Relaxed structures: Mg5Pt2

One point defect at a time was put into Mg5Pt2: Mg vacancy (next to 8 Mg and 4 Pt); Mg vacancy (next to 4 Mg and 4 Pt); Mg vacancy (next to 5 Mg and 3 Pt). The perfect cell has 28 atoms. Its lattice was held, and the atoms relaxed.

Mg5Pt2 (P-1), relaxed in r2SCAN:
{"group": "P-1", "cell": {"a": 4.995, "b": 7.462, "c": 7.614, "alpha": 98.89, "beta": 90.0, "gamma": 109.56}, "sites": [["Mg", "2i", 0.0703, 0.4278, 0.3238], ["Mg", "2i", 0.1712, 0.9998, 0.75], ["Mg", "2i", 0.2308, 0.816, 0.0682], ["Mg", "2i", 0.3573, 0.4275, 0.8236], ["Mg", "2i", 0.4148, 0.1841, 0.4319], ["Pt", "2i", 0.0806, 0.7891, 0.4118], ["Pt", "2i", 0.2919, 0.2114, 0.0882]]}

Mg5Pt2 (P-1), relaxed in PBEsol:
{"group": "P-1", "cell": {"a": 5.039, "b": 7.413, "c": 7.574, "alpha": 98.6, "beta": 90.0, "gamma": 109.87}, "sites": [["Mg", "2i", 0.0841, 0.4324, 0.825], ["Mg", "2i", 0.1702, 0.0002, 0.2499], ["Mg", "2i", 0.2345, 0.8143, 0.5688], ["Mg", "2i", 0.3485, 0.4327, 0.3251], ["Mg", "2i", 0.4203, 0.1857, 0.931], ["Pt", "2i", 0.0779, 0.7917, 0.9143], ["Pt", "2i", 0.2857, 0.2079, 0.5856]]}

A neutral Mg vacancy (next to 8 Mg and 4 Pt) in Mg5Pt2 (P-1), 28-atom cell, relaxed in r2SCAN:
27
Lattice="7.0316 -2.4977 -0.0084 -1.2393 4.9954 7.5122 -1.2393 -4.9954 7.5122" pbc="T T T"
Mg -0.305 -0.885 1.852
Mg 2.56 -0.749 2.392
Pt 4.992 -1.531 2.971
Mg 0.626 1.546 3.384
Mg 5.137 -3.985 4.304
Pt 0.837 -1.017 4.424
Mg 3.36 -1.672 5.115
Mg 1.941 -4.184 6.171
Mg 1.857 0.77 6.163
Pt 4.362 1.557 6.819
Pt 4.382 -3.475 6.859
Mg 0.062 3.322 6.927
Mg 0.058 -1.504 6.966
Mg 4.526 -0.94 7.914
Mg 4.393 -5.901 7.979
Pt 0.122 -3.991 8.214
Pt 0.166 0.941 8.266
Mg 2.6 -3.257 8.872
Mg 2.593 1.705 8.855
Mg -1.553 -0.904 9.414
Mg 1.349 -0.797 9.913
Pt 3.818 -1.513 10.571
Mg -0.457 1.589 10.772
Mg 3.86 -4.155 11.826
Pt -0.464 -0.915 11.934
Mg 1.965 -1.741 12.579
Mg 4.853 -1.63 13.142

A neutral Mg vacancy (next to 8 Mg and 4 Pt) in Mg5Pt2 (P-1), 28-atom cell, relaxed in PBEsol:
27
Lattice="6.9716 -2.5196 0.0075 -1.2117 5.0392 7.4768 -1.2117 -5.0392 7.4768" pbc="T T T"
Mg 6.663 -3.41 1.854
Mg 2.586 -0.665 2.425
Pt 4.975 -1.596 3.016
Mg 0.648 1.593 3.359
Mg 5.055 -4.074 4.301
Mg 5.057 0.796 4.324
Pt 0.787 -0.98 4.381
Mg 3.277 -1.761 5.1
Mg 1.881 0.722 6.142
Mg 1.998 -4.327 6.174
Pt 4.356 1.602 6.822
Pt 4.402 -3.463 6.867
Mg 0.114 -1.574 6.938
Mg 0.089 3.317 6.89
Mg 4.472 -0.909 7.882
Mg 4.364 -5.917 7.971
Pt 0.123 -4.073 8.15
Pt 0.145 0.91 8.188
Mg 2.556 -3.195 8.817
Mg 2.528 1.829 8.785
Mg -1.513 -0.897 9.372
Mg 1.418 -0.697 9.892
Pt 3.844 -1.553 10.555
Mg -0.396 1.64 10.719
Pt -0.441 -0.903 11.858
Mg 1.953 -1.842 12.496
Mg -2.12 0.855 13.087

A neutral Mg vacancy (next to 4 Mg and 4 Pt) in Mg5Pt2 (P-1), 28-atom cell, relaxed in r2SCAN:
27
Lattice="7.0316 -2.4977 -0.0084 -1.2393 4.9954 7.5122 -1.2393 -4.9954 7.5122" pbc="T T T"
Mg 6.652 -3.052 2.07
Mg 2.395 -0.383 2.705
Pt 4.897 -1.189 2.9
Mg 5.02 -4.196 4.27
Pt 0.791 -1.351 4.581
Mg 3.384 -1.791 5.009
Mg -0.625 0.872 5.199
Mg 1.988 -4.134 6.061
Mg 2.08 0.548 6.279
Pt 4.52 -3.363 6.815
Pt 4.403 1.644 6.955
Mg 0.106 -1.659 7.078
Mg 0.082 3.37 7.083
Mg 4.368 -5.831 7.836
Mg 4.509 -0.88 8.028
Pt 0.129 -4.077 8.12
Pt 0.1 0.795 8.07
Mg 2.641 -3.332 8.801
Mg 2.421 1.95 8.866
Mg -1.561 -1.205 9.533
Mg 1.369 -0.777 9.907
Pt 3.768 -1.644 10.594
Mg -0.54 1.495 10.583
Mg 3.77 -4.041 11.937
Pt -0.499 -0.933 11.997
Mg 1.892 -1.821 12.613
Mg -2.112 0.884 13.106

A neutral Mg vacancy (next to 4 Mg and 4 Pt) in Mg5Pt2 (P-1), 28-atom cell, relaxed in PBEsol:
27
Lattice="6.9716 -2.5196 0.0075 -1.2117 5.0392 7.4768 -1.2117 -5.0392 7.4768" pbc="T T T"
Mg 6.576 -3.065 2.094
Mg 2.371 -0.268 2.757
Pt 4.872 -1.139 2.875
Mg 4.977 -4.292 4.289
Pt 0.774 -1.366 4.552
Mg 3.359 -1.861 4.95
Mg -0.586 0.874 5.143
Mg 2.033 -4.228 6.041
Mg 2.108 0.493 6.294
Pt 4.56 -3.34 6.813
Pt 4.39 1.69 6.975
Mg 0.095 3.376 7.048
Mg 0.168 -1.717 7.06
Mg 4.33 -5.846 7.774
Mg 4.465 -0.851 8.017
Pt 0.07 0.767 8.003
Pt 0.129 -4.145 8.063
Mg 2.622 -3.316 8.745
Mg 2.356 2.051 8.834
Mg -1.524 -1.249 9.492
Mg 1.419 -0.722 9.866
Mg -0.504 1.518 10.522
Pt 3.778 -1.699 10.573
Mg 3.773 -4.094 11.934
Pt -0.476 -0.928 11.926
Mg 1.86 -1.924 12.541
Mg -2.056 0.877 13.043

A neutral Mg vacancy (next to 5 Mg and 3 Pt) in Mg5Pt2 (P-1), 28-atom cell, relaxed in r2SCAN:
27
Lattice="7.0316 -2.4977 -0.0084 -1.2393 4.9954 7.5122 -1.2393 -4.9954 7.5122" pbc="T T T"
Mg 6.699 -3.341 1.794
Mg 2.58 -0.897 2.395
Pt 5.028 -1.613 3.063
Mg 0.749 1.58 3.188
Mg 4.964 -4.064 4.289
Pt 0.666 -0.934 4.349
Mg 3.157 -1.182 5.376
Mg -0.836 0.949 5.679
Mg 2.053 -4.195 6.075
Pt 4.541 1.29 6.721
Pt 4.432 -3.327 6.867
Mg 0.191 -1.527 6.986
Mg 0.238 3.426 7.007
Mg 4.409 -5.846 8.014
Pt 0.154 -4.04 8.142
Mg 4.428 -0.929 8.161
Pt 0.091 1.007 8.276
Mg 2.592 1.688 8.454
Mg 2.553 -3.24 8.857
Mg -1.503 -0.851 9.381
Mg 1.389 -0.645 10.045
Pt 3.748 -1.615 10.681
Mg -0.576 1.627 10.803
Mg 3.892 -4.156 11.649
Pt -0.484 -0.948 11.934
Mg 1.765 -2.168 12.674
Mg 4.807 -1.677 13.171

A neutral Mg vacancy (next to 5 Mg and 3 Pt) in Mg5Pt2 (P-1), 28-atom cell, relaxed in PBEsol:
27
Lattice="6.9716 -2.5196 0.0075 -1.2117 5.0392 7.4768 -1.2117 -5.0392 7.4768" pbc="T T T"
Mg 6.651 -3.361 1.784
Mg 2.594 -0.842 2.393
Pt 5.004 -1.665 3.09
Mg 0.751 1.619 3.154
Mg 4.929 -4.13 4.291
Pt 0.652 -0.903 4.304
Mg 3.125 -1.217 5.368
Mg -0.807 0.963 5.65
Mg 2.081 -4.282 6.05
Pt 4.514 1.277 6.7
Pt 4.428 -3.334 6.859
Mg 0.213 -1.557 6.94
Mg 0.259 3.435 6.982
Mg 4.385 -5.864 8.01
Pt 0.168 -4.09 8.084
Mg 4.397 -0.922 8.152
Pt 0.106 0.99 8.216
Mg 2.583 1.738 8.452
Mg 2.529 -3.214 8.812
Mg -1.467 -0.833 9.342
Mg 1.422 -0.619 10.014
Pt 3.751 -1.653 10.667
Mg -0.514 1.669 10.758
Mg 3.859 -4.22 11.589
Pt -0.471 -0.951 11.872
Mg 1.738 -2.249 12.619
Mg 4.783 -1.724 13.134
